Relaxed structures: amorphous SiO2/HfO2 with an oxide layer of 75% Pb and 25% Nb

Each slab has the added oxide between SiO2 below and HfO2 above. Learned potentials melted, quenched and relaxed it. DFT then relaxed only its middle, for up to 12 steps.

A slab (Hf24Nb2O107Pb6Si24), relaxed in r2SCAN:
163
Lattice="10.5 0 0 0 10.5 0 0 0 31" pbc="T T F"
O 4.485 0.013 5.414
O 4.401 7.62 5.477
O 4.502 2.638 5.961
Si 3.951 9.093 6.013
O 2.312 8.982 6.055
O 3.802 5.15 6.157
Si 5.057 1.201 6.411
O 6.688 1.162 6.576
O 2.048 3.235 6.789
Si 3.596 3.694 6.805
Si 4.222 6.594 6.758
O 0.42 6.954 7.191
Si 1.615 8.083 7.264
O 10.227 4.294 7.414
O 8.996 0.065 7.463
O 5.656 6.439 7.5
O 4.698 9.013 7.477
O 8.428 6.353 7.69
O 2.917 7.122 7.673
Si 7.608 0.792 7.892
O 4.47 0.941 7.929
Si 0.862 3.185 7.889
Si 9.959 5.845 7.93
O 0.477 1.61 8.072
O 0.916 9.347 8.065
Si 10.395 0.1 8.326
O 4.059 3.789 8.352
Si 6.963 6.134 8.392
Si 5.059 10.08 8.625
O 6.933 4.547 8.683
O 8.03 2.126 8.764
O 6.671 10.283 8.791
O 1.39 3.783 9.316
Si 7.162 3.247 9.6
O 10.242 5.746 9.562
O 6.805 7.087 9.663
Si 4.147 3.008 9.778
O 10.1 0.009 9.95
O 5.73 2.616 10.004
O 4.441 9.595 10.002
O 3.233 1.748 10.07
Si 1.087 5.09 10.238
O 2.077 6.354 10.436
O 8.753 8.45 10.77
O 3.756 4.158 10.871
O 7.913 3.711 10.981
O 0.999 8.602 10.996
Si 7.405 7.616 11.058
Si 10.056 9.332 11.084
Si 4.688 9.074 11.529
Pb 2.292 0.701 11.671
Si 1.999 7.462 11.659
O 6.205 8.511 11.695
O 1.241 4.444 11.762
O 7.912 6.289 11.847
O 3.53 7.987 11.765
Si 2.834 4.21 12.17
Si 7.518 4.739 12.199
O 5.918 4.744 12.409
O 4.349 10.352 12.464
O 9.932 9.892 12.608
O 2.772 2.76 12.912
O 1.459 7.001 13.077
O 3.574 5.181 13.246
Pb 5.885 1.316 13.429
O 8.231 4.379 13.576
Si 5.167 5.356 13.717
Pb 9.809 2.308 13.876
O 8.126 8.38 13.866
Pb 9.702 6.359 14.037
O 5.4 6.879 14.105
Si 9.313 9.446 14.082
Si 2.607 2.449 14.554
O 8.914 0.349 14.747
O 1.394 1.446 14.667
O 4.116 1.873 14.887
O 5.556 4.386 14.991
O 6.045 10.095 14.953
O 10.427 8.739 15.063
O 7.595 2.354 15.212
Pb 2.63 6.34 15.383
Hf 6.648 7.97 15.449
O 2.66 3.765 15.481
O 9.909 3.923 15.575
O 7.693 6.254 15.676
Hf 7.674 4.25 15.916
Hf 7.442 0.561 16.241
Pb 4.023 10.295 16.189
O 0.35 6.217 16.265
Hf 4.568 3.329 16.559
O 7.907 9.099 16.555
O 4.929 8.064 16.72
O 5.647 1.422 16.895
Si 10.495 4.732 16.886
O 1.971 8.273 17.005
Nb 0.177 8.54 16.995
O 6.408 3.761 17.448
O 3.864 5.033 17.423
O 9.029 4.605 17.69
O 1.083 4.213 17.945
O 10.36 10.134 17.853
O 8.064 1.44 18.029
Hf 3.752 7.929 18.416
O 3.93 2.559 18.488
O 10.003 7.462 18.464
O 3.117 9.751 18.786
Hf 6.3 2.165 18.937
Hf 2.799 4.597 19.044
O 5.434 0.303 19.132
O 2.638 6.551 19.29
O 7.928 9.207 19.25
Hf 9.191 0.473 19.47
O 5.37 7.864 19.642
Hf 8.999 4.176 19.658
Hf 3.568 0.877 19.817
O 7.955 6.085 19.831
Nb 8.908 7.732 19.933
O 7.248 3.492 20.218
O 9.995 2.152 20.28
O 7.385 0.986 20.502
O 4.445 4.808 20.495
O 10.454 4.985 20.627
Hf 6.318 9.644 20.584
O 2.229 3.165 20.664
O 10.024 9.515 20.656
Hf 5.811 6.251 20.871
O 4.848 2.151 21.052
O 2.09 0.492 21.197
O 7.324 8 21.423
O 4.506 10.071 21.395
O 9.883 7.244 21.629
Hf 0.91 2.034 21.874
Hf 3.642 3.705 22.13
O 4.567 7.062 22.141
Hf 6.319 1.89 22.424
Hf 0.519 5.501 22.475
O 6.959 5.673 22.481
Hf 0.362 8.993 22.496
O 7.087 10.398 22.59
O 2.542 5.268 22.735
Hf 3.446 0.177 22.97
O 0.136 3.602 23.016
O 0.094 0.434 23.112
O 2.694 2.105 23.142
Hf 8.308 7.22 23.051
O 5.328 3.729 23.244
O 8.116 2.308 23.308
O 2.16 9.232 23.273
O 1.074 7.143 23.521
Hf 3.165 7.301 23.525
O 9.25 8.899 23.668
O 5.162 0.919 23.794
O 9.372 5.642 23.757
Hf 8.884 0.558 24.228
O 4.282 9.033 24.225
Hf 6.202 9.484 24.207
Hf 5.969 5.442 24.267
Hf 9.008 3.685 24.442
O 6.767 7.513 24.377
O 4.215 6.173 24.769
O 7.354 4.443 25.241
O 9.607 2.029 25.346
O 7.442 10.366 25.397

A slab (Hf24Nb2O107Pb6Si24), relaxed in r2SCAN:
163
Lattice="10.5 0 0 0 10.5 0 0 0 30" pbc="T T F"
O 0.985 2.749 5.407
O 1.237 5.369 5.534
O 4.037 5.784 5.605
O 2.121 0.061 5.781
O 10.129 0.573 5.782
O 2.299 7.861 5.759
O 9.185 4.072 5.99
Si 1.067 1.28 6.116
Si 0.334 4.105 6.104
O 6.572 4.59 6.093
Si 2.515 6.272 6.082
O 8.583 8.67 6.086
O 7.373 2.01 6.169
O 6.233 7.219 6.153
Si 5.492 5.781 6.419
Si 7.741 3.559 6.621
O 6.373 9.893 6.626
Si 1.964 9.177 6.656
Si 9.562 9.841 6.695
Si 7.108 8.425 6.785
Si 7.122 0.737 7.184
O 0.416 9.106 7.206
O 8.574 0.166 7.711
O 1.441 1.63 7.685
O 0.587 4.054 7.705
O 2.531 6.176 7.7
O 5.068 5.57 7.979
O 2.905 9.26 7.982
O 3.155 3.699 8.25
O 7.752 3.458 8.276
O 7.347 8.009 8.345
O 6.284 1.317 8.441
Si 1.657 3.068 8.422
Si 3.575 5.255 8.534
Si 6.896 2.555 9.311
Si 2.524 9.006 9.568
O 9.489 7.567 9.681
O 1.505 7.777 9.792
Si 8.058 8.328 9.794
O 1.271 2.943 10.004
O 0.33 5.389 10.017
O 5.732 3.323 10.135
O 3.454 5.464 10.119
O 8.239 9.872 10.111
O 1.932 10.419 10.051
Pb 10.052 0.503 10.312
O 8.009 2.177 10.421
Si 0.256 6.974 10.466
O 3.785 8.666 10.571
Si 0.615 4.141 10.976
O 7.245 7.685 11.025
Pb 3.177 1.26 11.298
O 6.151 5.605 11.482
Si 5.801 4.073 11.596
O 9.771 3.592 11.696
Si 3.242 5.248 11.726
Si 8.393 2.744 11.91
O 1.811 4.517 11.996
O 0.259 7.003 12.058
O 4.294 4.064 12.209
Si 7.179 6.625 12.226
Si 3.512 8.317 12.164
O 3.468 6.695 12.394
O 6.99 3.366 12.469
O 1.513 1.117 12.583
O 2.108 9.002 12.636
O 10.033 9.828 12.574
O 8.464 5.854 12.74
O 8.762 1.515 12.819
O 7.248 9.794 12.835
O 4.674 9.099 13.009
Si 1.091 10.149 13.218
Si 8.66 10.436 13.329
O 6.502 7.335 13.527
Si 6.158 8.914 13.738
Nb 10.075 6.377 13.893
O 1.242 5.728 14.578
O 9.684 7.849 14.726
Pb 5.447 1.455 14.832
O 1.127 10.231 14.813
O 8.672 10.462 14.889
O 9.39 5.073 15.28
O 6.11 9.402 15.288
O 4.651 3.187 15.834
Hf 0.709 4.496 16.101
O 2.125 3.063 16.15
Hf 1.173 1.14 16.294
O 3.253 0.815 16.387
Pb 7.36 4.708 16.402
O 6.806 1.537 16.535
O 10.258 2.722 16.52
Hf 7.894 10.336 16.713
Pb 3.799 9.023 16.758
O 9.917 0.305 17.149
Nb 3.709 2.712 17.368
O 0.967 5.425 17.784
Pb 10.247 7.611 17.859
O 8.22 8.787 18.024
O 5.656 9.37 17.955
O 8.231 3.45 18.148
O 5.28 3.85 18.069
O 8.094 6.132 18.127
O 1.403 1.361 18.334
O 4.996 6.559 18.283
O 4.7 1.398 18.424
Hf 9.813 2.033 18.442
O 8.08 0.873 18.596
Hf 6.62 7.585 18.723
Hf 6.523 2.325 18.775
O 2.93 3.794 18.862
O 3.031 9.309 18.939
O 10.251 3.595 19.688
Hf 1.372 4.92 19.749
Hf 4.853 5.114 19.665
O 10.384 8.972 19.682
Hf 8.431 4.862 19.779
Hf 4.85 10.253 19.758
Hf 1.526 10.366 19.781
Hf 8.576 9.863 19.913
O 6.663 3.764 20.135
O 10.064 0.907 20.241
O 10.123 6.12 20.184
O 6.692 8.95 20.197
O 6.381 1.035 20.322
O 3.066 5.988 20.289
O 6.635 6.227 20.279
O 3.152 0.861 20.407
O 1.355 4.997 21.927
O 4.864 5.002 21.924
O 8.362 5.001 21.93
O 1.357 10.245 21.926
O 4.866 10.249 21.924
O 8.367 10.248 21.919
O 1.36 2.269 22.126
O 4.863 2.273 22.116
O 8.361 2.276 22.117
O 1.37 7.522 22.122
O 4.869 7.525 22.114
O 8.372 7.523 22.122
Hf 3.113 1.158 22.411
Hf 6.614 1.157 22.405
Hf 10.109 1.155 22.409
Hf 3.119 6.409 22.409
Hf 6.619 6.408 22.41
Hf 10.119 6.406 22.416
Hf 1.361 3.741 23.511
Hf 4.864 3.743 23.505
Hf 8.361 3.741 23.511
Hf 1.37 8.991 23.511
Hf 4.872 8.991 23.506
Hf 8.372 8.994 23.507
O 3.115 2.593 23.936
O 6.611 2.592 23.933
O 10.107 2.589 23.938
O 3.111 5.032 23.877
O 6.61 5.034 23.883
O 10.113 5.03 23.888
O 3.125 7.841 23.938
O 6.619 7.841 23.935
O 10.124 7.838 23.943
O 3.115 10.282 23.879
O 6.623 10.282 23.874
O 10.113 10.28 23.88

A slab (Hf24Nb2O107Pb6Si24), relaxed in r2SCAN:
163
Lattice="10.5 0 0 0 10.5 0 0 0 30" pbc="T T F"
O 3.092 10.142 5.449
O 5.09 1.649 5.466
O 2.459 2.173 5.481
O 7.808 2.2 5.731
O 2.63 7.328 5.755
Si 3.602 1.123 5.951
O 10.441 2.784 6.046
O 6.095 4.151 5.992
O 2.141 4.635 6.139
O 9.418 0.23 6.209
Si 6.279 2.517 6.183
O 0.182 6.115 6.201
Si 3.26 8.761 6.299
Si 1.507 3.139 6.378
Si 9.194 1.832 6.507
Si 1.749 6.162 6.532
O 4.846 8.746 6.522
O 8.343 5.433 6.638
O 9.32 8.074 6.766
O 6.265 6.781 6.938
Si 6.777 5.261 6.983
Si 9.443 6.507 7.137
O 7.219 9.412 7.061
Si 8.832 9.543 7.162
Si 6.088 8.315 7.428
O 3.617 1.126 7.582
O 6.202 2.205 7.782
O 2.619 8.9 7.776
O 1.699 2.822 7.973
O 8.988 1.961 8.132
O 1.749 6.509 8.139
O 6.53 4.688 8.483
Si 3.077 2.262 8.609
O 4.138 3.494 8.709
O 9.324 9.931 8.661
O 9.465 6.393 8.769
Si 5.746 3.326 8.86
Si 2.61 7.685 8.851
O 5.972 8.357 9.061
O 3.969 6.852 9.165
Si 9.31 0.902 9.342
O 0.225 1.288 9.973
O 2.821 1.639 10.067
Si 5.054 7.546 10.171
O 1.898 8.089 10.224
Si 9.35 6.842 10.338
O 6.174 2.913 10.363
O 8.246 0.525 10.525
O 9.046 8.388 10.664
O 5.756 6.279 10.864
Si 1.44 1.567 10.989
O 0.223 6.319 11.057
Pb 5.213 0.122 11.193
O 8.271 5.985 11.184
O 4.487 8.551 11.257
O 8.712 3.151 11.388
Si 8.518 9.706 11.498
Si 1.561 7.188 11.56
O 1.349 3.023 11.691
Si 7.154 3.088 11.709
Pb 3.566 4.089 11.701
O 1.629 0.302 11.953
Si 6.863 6.008 12.009
O 2.54 6.114 12.172
O 7.092 9.417 12.161
Pb 10.179 4.28 12.544
O 6.631 4.463 12.451
O 1.062 8.277 12.637
O 9.668 10.106 12.553
O 6.746 1.903 12.734
O 4.133 2.161 12.838
Si 0.735 9.844 12.936
O 6.801 6.996 13.254
Si 5.398 1.681 13.7
O 5.349 0.028 13.789
Nb 6.341 8.778 14.053
O 1.098 10.098 14.446
O 5.596 2.472 15.077
O 7.657 9.08 15.112
O 5.051 8.036 15.284
Pb 2.395 7.967 15.431
O 6.078 5.218 16.195
Pb 0.467 0.616 16.394
O 0.461 5.331 16.545
Nb 6.035 3.39 16.716
O 7.709 2.555 16.839
O 1.678 2.731 16.921
O 2.19 9.62 16.893
Hf 5.382 6.909 17.002
O 3.417 6.83 17.177
Si 0.866 4.049 17.384
O 4.45 2.896 17.581
Pb 8.923 6.032 17.62
O 10.03 3.613 18.29
O 6.497 8.058 18.361
O 9.3 8.124 18.508
O 6.782 3.954 18.627
O 9.247 0.629 18.656
O 1.385 0.801 18.736
O 1.893 4.44 18.72
O 5.063 5.854 18.736
O 6.769 0.805 18.809
Hf 2.869 2.302 18.81
O 1.433 7.681 18.821
Hf 8.139 2.422 18.879
Hf 2.482 9.498 18.858
Hf 7.981 9.535 19.084
O 3.883 0.494 19.181
Hf 2.958 6.308 19.226
O 3.871 8.212 19.565
O 9.638 5.848 19.828
O 4.312 2.784 20.205
Hf 10.495 7.703 20.21
Hf 0.059 0.756 20.294
Hf 5.486 1.003 20.298
Hf 0.283 4.218 20.278
Hf 5.588 4.42 20.258
Hf 5.612 7.496 20.266
O 9.496 2.551 20.486
O 1.595 2.512 20.616
O 9.328 9.495 20.621
O 6.826 2.538 20.734
O 6.533 9.456 20.662
O 1.428 9.551 20.669
O 4.17 5.922 20.846
O 1.482 6.001 20.762
O 6.872 5.987 20.777
O 0.377 0.759 22.376
O 5.627 0.754 22.388
O 5.622 4.248 22.39
O 0.372 4.254 22.377
O 5.624 7.745 22.389
O 0.375 7.756 22.378
O 2.906 0.753 22.572
O 8.155 0.751 22.581
O 8.149 4.249 22.59
O 2.902 4.258 22.574
O 2.904 7.756 22.574
O 8.152 7.751 22.585
Hf 1.789 2.505 22.855
Hf 7.038 2.499 22.876
Hf 1.788 6.006 22.858
Hf 7.038 6 22.876
Hf 1.789 9.506 22.858
Hf 7.041 9.501 22.872
Hf 4.372 0.752 23.969
Hf 9.63 0.752 23.967
Hf 9.63 4.25 23.968
Hf 4.371 4.253 23.97
Hf 4.371 7.752 23.97
Hf 9.628 7.752 23.968
O 0.425 2.505 24.334
O 5.668 2.499 24.349
O 0.424 6.003 24.334
O 5.669 5.997 24.349
O 0.423 9.507 24.333
O 5.667 9.501 24.339
O 3.226 2.504 24.385
O 8.483 2.499 24.401
O 3.225 6.006 24.389
O 8.484 6.003 24.398
O 3.225 9.504 24.392
O 8.482 9.503 24.398

A slab (Hf24Nb2O107Pb6Si24), relaxed in r2SCAN:
163
Lattice="10.5 0 0 0 10.5 0 0 0 30" pbc="T T F"
O 4.387 8.602 5.377
O 2.157 7.042 5.517
O 7.006 9.18 5.543
O 1.742 9.541 5.595
O 4.971 0.527 5.788
O 9.665 8.575 5.805
Si 2.89 8.423 5.953
Si 5.517 9.542 6.094
O 5.868 2.868 6.232
O 10.315 5.756 6.197
O 10.125 0.453 6.325
O 2.182 4.626 6.257
O 7.888 6.806 6.301
O 8.047 4.34 6.402
Si 8.16 8.385 6.376
Si 0.329 9.527 6.415
O 3.144 2.26 6.54
Si 1.388 6 6.495
Si 4.702 1.822 6.699
O 0.4 2.81 6.716
Si 8.85 5.644 6.866
Si 1.938 3.24 7.02
Si 7.188 3.207 7.124
Si 9.874 1.693 7.297
O 8.286 2.009 7.279
O 3.113 8.473 7.57
O 5.635 9.435 7.707
O 1.496 6.551 8.026
O 8.072 8.752 7.97
O 0.643 9.047 7.953
O 4.987 1.571 8.291
O 8.966 5.626 8.489
Si 1.843 8.073 8.494
O 1.97 3.516 8.605
O 6.578 3.609 8.593
O 10.328 1.296 8.782
Si 6.776 9.222 8.834
Si 5.509 2.662 9.386
O 7.279 0.02 9.684
Pb 5.101 6.369 9.815
O 4.184 3.412 9.929
O 6.215 8.158 9.851
Si 2.59 3.093 10.02
Si 8.471 5.726 10.05
O 2.215 8.177 10.056
Si 0.518 1.133 10.208
O 2.109 1.534 10.206
O 6.934 5.423 10.373
O 6.157 2.078 10.724
O 8.797 7.207 10.697
O 0.192 10.157 10.79
O 9.404 4.713 10.945
Si 6.862 0.677 11.096
O 10.297 2.185 11.193
O 2.055 4.004 11.204
Si 2.568 7.994 11.649
O 4.178 8.224 11.855
O 5.818 10.275 11.903
O 2.364 6.449 12.024
O 8.072 1.027 12.095
Si 8.399 7.458 12.254
Si 0.128 9.682 12.352
Si 9.444 1.78 12.494
Si 2.068 4.931 12.531
O 6.856 7.899 12.549
O 1.564 8.918 12.546
Si 9.541 4.718 12.563
Si 5.512 8.865 12.632
O 9.428 8.645 12.726
O 0.55 4.926 13.107
O 8.676 6.036 13.066
O 10.323 0.567 13.216
O 9.103 3.231 13.178
O 3.167 4.451 13.589
O 3.298 0.538 13.685
Pb 4.787 2.512 13.929
O 5.154 9.059 14.166
Pb 4.726 5.927 14.574
Nb 3.593 10.087 15.172
O 2.801 8.328 15.44
O 5.296 3.98 15.575
O 4.905 1.066 15.787
Pb 0.356 8.474 16.13
O 2.003 0.296 16.164
Pb 7.036 8.541 16.448
O 4.151 6.098 16.74
O 6.882 6.079 16.84
O 4.907 9.241 16.833
Pb 10.096 3.221 16.984
Hf 3.472 7.85 17.416
Hf 5.484 4.73 17.473
Nb 5.46 0.987 17.639
O 9.485 7.568 17.712
O 7.053 0.054 17.837
O 1.512 7.636 17.789
O 3.552 1.95 18.012
O 6.216 2.7 17.991
O 0.804 4.58 18.044
Hf 1.847 0.763 18.111
O 8.643 4.149 18.327
O 3.051 9.696 18.345
Hf 8.063 6.307 18.53
O 7.108 8.101 18.779
O 0.32 9.938 18.8
O 0.33 1.99 18.946
O 3.975 4.461 18.98
O 6.557 5.092 19.302
O 3.934 7.4 19.381
O 5.152 0.573 19.541
Hf 0.32 7.828 19.46
Hf 7.396 3.251 19.783
Hf 0.253 4.526 19.902
O 9.555 6.255 19.947
Hf 7.144 9.764 19.919
O 8.232 1.12 19.964
Hf 3.727 2.533 19.954
O 1.536 6.191 20.136
O 2.488 0.898 20.186
Hf 3.654 9.556 20.225
Hf 10.132 0.562 20.306
Hf 3.398 5.756 20.341
O 9.102 9.143 20.544
O 5.525 3.064 20.711
O 9.136 3.487 20.741
O 2.144 3.687 20.663
O 1.868 8.728 20.712
O 5.524 8.904 20.767
O 0.241 4.88 22.312
O 3.741 4.881 22.313
O 7.243 4.878 22.313
O 0.249 10.132 22.308
O 3.748 10.127 22.308
O 7.242 10.13 22.311
O 0.242 2.355 22.506
O 3.744 2.353 22.499
O 7.24 2.352 22.504
O 0.238 7.604 22.507
O 3.742 7.602 22.509
O 7.246 7.6 22.501
Hf 1.993 3.47 22.792
Hf 5.491 3.472 22.794
Hf 8.99 3.47 22.794
Hf 1.991 8.718 22.791
Hf 5.495 8.718 22.793
Hf 8.992 8.72 22.792
Hf 0.243 0.883 23.892
Hf 3.745 0.882 23.89
Hf 7.241 0.885 23.895
Hf 0.237 6.133 23.897
Hf 3.739 6.132 23.899
Hf 7.242 6.134 23.896
O 1.996 2.028 24.315
O 5.49 2.033 24.322
O 8.99 2.033 24.321
O 1.989 4.837 24.268
O 5.489 4.84 24.269
O 8.99 4.84 24.267
O 1.986 7.279 24.321
O 5.495 7.281 24.32
O 8.988 7.285 24.327
O 1.996 10.087 24.263
O 5.496 10.089 24.265
O 8.996 10.093 24.26

A slab (Hf24Nb2O107Pb6Si24), relaxed in r2SCAN:
163
Lattice="10.5 0 0 0 10.5 0 0 0 30" pbc="T T F"
O 1.002 2.716 5.441
O 2.104 0.169 5.504
O 2.278 7.878 5.463
O 9.487 4.816 5.559
O 1.642 5.239 5.57
O 3.65 2.209 5.706
O 10.461 9.365 5.766
Si 0.465 4.179 5.983
Si 1.547 9.244 6.045
Si 2.14 1.703 6.056
O 4.192 6.049 6.148
O 9.032 7.354 6.149
O 7.857 9.764 6.112
O 6.905 5.936 6.206
Si 2.596 6.413 6.168
O 5.622 3.816 6.305
Si 8.516 5.862 6.42
O 6.033 1.217 6.478
Si 9.152 8.893 6.577
Si 4.952 2.414 6.654
Si 5.515 5.344 6.821
Si 6.982 0.121 7.18
O 0.287 3.91 7.574
O 1.738 9.137 7.648
O 2.01 1.713 7.692
O 2.138 6.531 7.723
O 8.753 5.523 7.984
O 6.092 9.52 8.01
O 8.085 0.843 8.164
O 4.447 2.524 8.204
O 9.304 9.105 8.213
O 5.449 5.414 8.457
Si 2.284 7.912 8.545
O 3.814 0.083 8.572
Si 3.244 1.565 8.734
Si 9.769 4.477 8.674
O 3.886 8.082 8.794
Si 4.805 9.402 8.981
Si 8.836 10.33 9.203
O 9.193 3.295 9.556
O 0.166 5.396 9.682
O 1.511 7.693 9.944
Si 5.667 4.962 10.011
O 10.043 0.476 10.064
O 2.627 1.755 10.177
O 6.9 3.928 10.26
O 7.67 10.145 10.342
Si 0.325 6.725 10.607
O 5.253 9.521 10.561
O 4.451 4.021 10.655
O 9.449 7.526 10.743
Si 8.334 3.578 10.907
O 5.796 6.272 10.923
O 5.583 1.553 10.956
Si 6.337 0.109 11.137
Si 9.846 1.102 11.563
Si 2.292 1.337 11.714
O 8.587 2.16 11.67
Si 4.784 2.789 11.681
O 8.76 4.78 11.896
O 0.739 1.839 11.974
O 0.964 6.245 12.047
Pb 3.559 6.629 11.972
Pb 7.782 7.022 12.024
O 2.548 10.361 12.214
O 3.387 2.353 12.426
O 9.412 10.46 12.621
O 6.715 0.02 12.718
O 5.63 3.28 12.99
Pb 0.018 4.747 13.353
Si 8.123 10.475 13.615
O 4.354 7.699 13.885
O 3.864 4.981 14.009
Pb 3.996 10.088 13.986
Si 4.794 3.667 14.335
O 8.009 9.028 14.308
O 9.034 6.272 14.418
O 8.329 1.129 14.711
O 4.285 2.439 15.241
Hf 4.865 6.377 15.239
O 5.741 4.447 15.446
Nb 8.536 7.619 15.529
O 6.629 7.115 15.736
O 10.278 8.581 15.736
O 2.515 9.206 15.791
O 5.113 10.022 16.408
Hf 8.792 1.417 16.629
O 0.272 0.664 16.78
Nb 0.947 9.488 16.837
O 3.702 6.772 16.898
O 9.653 3.161 17.047
Pb 7.877 4.782 16.974
O 6.827 2.013 17.05
Hf 4.87 3.058 17.151
O 3.212 4.247 17.219
O 8.891 6.948 17.261
Hf 3.886 8.815 17.335
O 8.086 10.092 17.37
Si 2.788 5.663 17.835
O 1.242 6.148 17.774
Hf 6.197 0.233 17.93
O 5.792 4.489 18.294
O 2.484 9.673 18.338
O 4.622 1.515 18.404
O 0.071 8.732 18.481
O 5.415 8.81 18.656
Hf 10.179 6.708 18.939
O 9.042 1.484 18.966
O 9.166 4.97 19.032
Hf 10.126 3.248 19.085
Hf 9.009 9.729 19.298
O 3.261 5.836 19.385
O 1.507 3.546 19.648
O 7.097 0.012 19.881
O 8.188 7.996 19.862
Pb 3.187 0.825 20.158
Hf 5.688 4.652 20.268
O 6.972 3.18 20.524
Hf 6.205 8.493 20.488
O 0.699 6.293 20.608
Hf 2.226 4.89 20.805
Hf 8.095 1.625 20.916
O 4.142 3.61 20.876
O 5.443 6.645 20.88
O 9.667 2.958 21.026
O 4.819 9.949 21.027
O 9.6 10.393 21.022
O 1.061 1.409 22.634
O 6.308 1.405 22.622
O 1.065 4.906 22.641
O 6.311 4.912 22.625
O 1.062 8.402 22.634
O 6.31 8.403 22.629
O 3.782 1.397 22.823
O 9.037 1.407 22.824
O 3.787 4.9 22.831
O 9.038 4.904 22.828
O 3.785 8.398 22.829
O 9.036 8.405 22.822
Hf 4.898 3.149 23.106
Hf 10.155 3.155 23.123
Hf 4.904 6.65 23.117
Hf 10.156 6.655 23.119
Hf 4.899 10.15 23.112
Hf 10.153 10.154 23.114
Hf 2.317 1.396 24.219
Hf 7.564 1.404 24.208
Hf 2.32 4.897 24.224
Hf 7.565 4.904 24.211
Hf 2.317 8.396 24.22
Hf 7.568 8.404 24.211
O 1.026 3.149 24.598
O 3.469 3.144 24.642
O 6.273 3.156 24.574
O 8.713 3.153 24.644
O 3.469 6.646 24.647
O 1.025 6.656 24.596
O 6.275 6.655 24.59
O 8.715 6.656 24.638
O 3.468 10.146 24.644
O 1.026 10.153 24.586
O 6.273 10.16 24.58
O 8.714 10.154 24.637

A slab (Hf24Nb2O107Pb6Si24), relaxed in r2SCAN:
163
Lattice="10.5 0 0 0 10.5 0 0 0 30" pbc="T T F"
O 3.56 4.599 5.365
O 1.228 3.155 5.568
O 6.222 5.467 5.62
O 5.62 2.829 5.692
O 1.014 5.761 5.718
O 0.452 0.403 5.963
Si 5.069 4.354 6.012
Si 2.032 4.522 6.017
O 8.871 6.285 6.033
O 6.392 0.08 6.076
O 6.923 8.059 6.141
O 0.21 8.219 6.223
Si 7.275 6.494 6.374
Si 0.953 1.858 6.529
Si 10.4 6.647 6.519
Si 6.131 1.59 6.644
Si 10.399 9.663 6.896
Si 7.186 9.444 6.955
O 2.431 1.623 7.139
O 8.786 9.761 7.066
O 7.603 1.926 7.203
O 10.278 2.245 7.583
O 4.848 4.446 7.619
O 2.263 4.556 7.629
O 5.017 1.381 7.797
O 8.531 4.134 7.959
O 7.056 6.276 7.966
Si 8.781 2.547 8.091
O 0.083 6.417 8.13
Si 3.51 1.493 8.331
O 0.661 9.747 8.341
O 6.623 9.384 8.491
Si 3.548 4.322 8.588
Si 7.683 5.137 8.897
O 3.064 0.186 9.14
O 3.448 2.837 9.235
O 8.827 2.185 9.649
Si 1.535 10.242 9.638
Si 10.194 6.488 9.701
O 6.591 4.345 9.781
O 3.679 5.382 9.796
O 8.796 5.699 9.917
Si 6.572 9.176 10.071
O 0.593 0.928 10.199
O 9.917 7.932 10.42
O 0.822 5.761 10.583
O 7.375 7.879 10.621
O 7.339 10.476 10.613
O 5.095 8.999 10.706
Si 10.005 1.942 10.764
O 1.807 9.269 10.886
O 0.381 3.254 11.066
Si 6.424 3.755 11.272
O 6.352 2.159 11.36
Si 3.857 5.355 11.411
Si 8.725 7.938 11.539
Si 0.94 4.617 11.712
Si 7.453 1.043 11.805
O 5.06 4.366 11.865
O 9.019 1.496 11.99
O 4.213 6.817 11.97
O 2.542 4.632 12.066
O 7.722 4.088 12.178
Si 4.737 8.35 12.163
Si 1.995 9.597 12.509
O 8.865 6.698 12.559
O 8.586 9.171 12.58
O 1.9 0.673 12.813
O 3.57 9.193 12.855
O 0.133 4.785 13.093
O 6.895 0.458 13.22
O 6.039 8.441 13.156
Pb 3.485 2.008 13.378
O 1.019 8.71 13.405
Nb 8.361 5.18 13.559
Si 7.305 9.405 13.616
O 6.889 5.676 14.367
O 1.823 2.952 14.657
Nb 0.578 4.344 15.081
O 9.147 4.327 15.098
O 7.756 9.215 15.115
Pb 10.397 9.192 15.242
O 1.147 5.999 15.476
O 3.939 1.727 15.791
Pb 6.053 2.121 16.349
Pb 6.189 7.119 16.299
Pb 2.824 7.24 16.323
O 1.144 0.32 16.489
Hf 2.17 2.027 16.627
O 4.406 5.682 16.616
O 0.732 3.612 16.821
Pb 7.95 10.025 18.038
O 5.604 8.679 18.143
O 9.966 8.739 18.116
O 5.67 0.992 18.243
O 2.819 3.501 18.156
O 6.142 3.621 18.184
O 2.373 6.132 18.318
O 2.633 8.866 18.322
O 9.796 0.926 18.413
O 2.66 0.96 18.424
O 6.294 6.132 18.425
O 9.548 6.054 18.425
O 9.426 3.603 18.532
Hf 4.37 4.872 18.529
Hf 0.853 10.136 18.648
Hf 0.701 4.766 18.66
Hf 4.27 10.02 18.837
Hf 7.855 4.805 18.928
Hf 9.63 7.536 19.839
O 7.836 8.563 19.808
Hf 9.536 2.145 19.946
Hf 6.087 2.188 19.931
Hf 2.526 7.479 19.943
Hf 6.081 7.553 19.908
Hf 2.679 2.305 19.982
O 0.922 3.369 20.05
O 4.406 3.414 20.121
O 4.308 6.112 20.191
O 0.866 8.653 20.189
O 7.785 0.903 20.296
O 7.705 3.406 20.312
O 4.305 8.659 20.327
O 0.897 0.852 20.388
O 4.339 0.853 20.426
O 0.832 6.085 20.357
O 7.858 6.127 20.445
O 2.58 1.996 22.048
O 6.083 2 22.046
O 9.574 2.003 22.05
O 2.596 7.245 22.041
O 6.09 7.249 22.041
O 9.582 7.25 22.048
O 2.589 4.718 22.241
O 6.089 4.721 22.244
O 2.585 9.97 22.237
O 6.089 9.973 22.236
O 9.587 9.973 22.24
O 9.588 4.724 22.251
Hf 0.836 0.586 22.531
Hf 4.337 0.588 22.526
Hf 7.837 0.592 22.529
Hf 0.841 5.834 22.531
Hf 4.34 5.837 22.528
Hf 7.837 5.84 22.534
Hf 2.586 3.25 23.634
Hf 6.085 3.25 23.634
Hf 9.584 3.251 23.638
Hf 2.591 8.498 23.626
Hf 6.09 8.502 23.626
Hf 9.588 8.503 23.631
O 0.83 1.954 24.004
O 4.335 1.956 24.001
O 7.83 1.958 24.006
O 0.846 7.205 23.998
O 4.344 7.207 23.999
O 7.834 7.209 24.006
O 0.84 4.396 24.063
O 4.335 4.4 24.059
O 7.835 4.401 24.063
O 0.838 9.645 24.057
O 4.338 9.649 24.051
O 7.84 9.652 24.054
